Relaxed crystal structures

Zr2CN (Fd-3m), relaxed in PBEsol:
{"group": "Fd-3m", "origin": 2, "cell": {"a": 9.229}, "sites": [["Zr", "32e", 0.2495, 0.2495, 0.2495], ["C", "16c", 0, 0, 0], ["N", "16d", 0.5, 0.5, 0.5]]}

Ti8C3N5 (R-3m), relaxed in r2SCAN:
{"group": "R-3m", "cell": {"a": 6.029, "c": 14.807}, "sites": [["Ti", "6c", 0, 0, 0.2503], ["Ti", "18h", 0.4991, 0.5009, 0.2511], ["C", "9e", 0.5, 0, 0], ["N", "3a", 0, 0, 0], ["N", "3b", 0, 0, 0.5], ["N", "9d", 0.5, 0, 0.5]]}

Hf31C16N16 (R3m), relaxed in r2SCAN:
{"group": "R3m", "cell": {"a": 12.963, "c": 15.874}, "sites": [["Hf", "3a", 0, 0, 0.5], ["Hf", "9b", 0.8334, 0.1666, 0.1671], ["Hf", "9b", 0.1667, 0.8333, 0.336], ["Hf", "9b", 0.0815, 0.9185, 0.1634], ["Hf", "9b", 0.9184, 0.0816, 0.837], ["Hf", "9b", 0.9163, 0.0837, 0.3352], ["Hf", "9b", 0.0836, 0.9164, 0.67], ["Hf", "18c", 0.2448, 0.2445, 0.0025], ["Hf", "18c", 0.0823, 0.4155, 0.1667], ["C", "9b", 0.9143, 0.0857, 0.0868], ["C", "9b", 0.0834, 0.9166, 0.418], ["C", "3a", 0, 0, 0.7519], ["C", "9b", 0.1663, 0.8337, 0.0845], ["C", "18c", 0.9169, 0.3338, 0.0845], ["N", "9b", 0.0875, 0.9125, 0.9137], ["N", "9b", 0.9166, 0.0834, 0.5848], ["N", "3a", 0, 0, 0.2506], ["N", "9b", 0.8337, 0.1663, 0.9183], ["N", "18c", 0.0832, 0.6662, 0.9182]]}

Zr2CN (C2/m), relaxed in r2SCAN:
{"group": "C2/m", "cell": {"a": 10.905, "b": 3.29, "c": 5.693, "beta": 100.01}, "sites": [["Zr", "2b", 0, 0.5, 0], ["Zr", "2c", 0, 0, 0.5], ["Zr", "4i", 0.2508, 0, 0.248], ["C", "4i", 0.126, 0, 0.8729], ["N", "4i", 0.3767, 0, 0.6227]]}

Zr2CN (P63/mmc), relaxed in r2SCAN:
{"group": "P6_3/mmc", "cell": {"a": 3.26, "c": 11.17}, "sites": [["Zr", "4f", "1/3", "2/3", 0.1186], ["C", "2a", 0, 0, 0], ["N", "2d", "1/3", "2/3", 0.75]]}
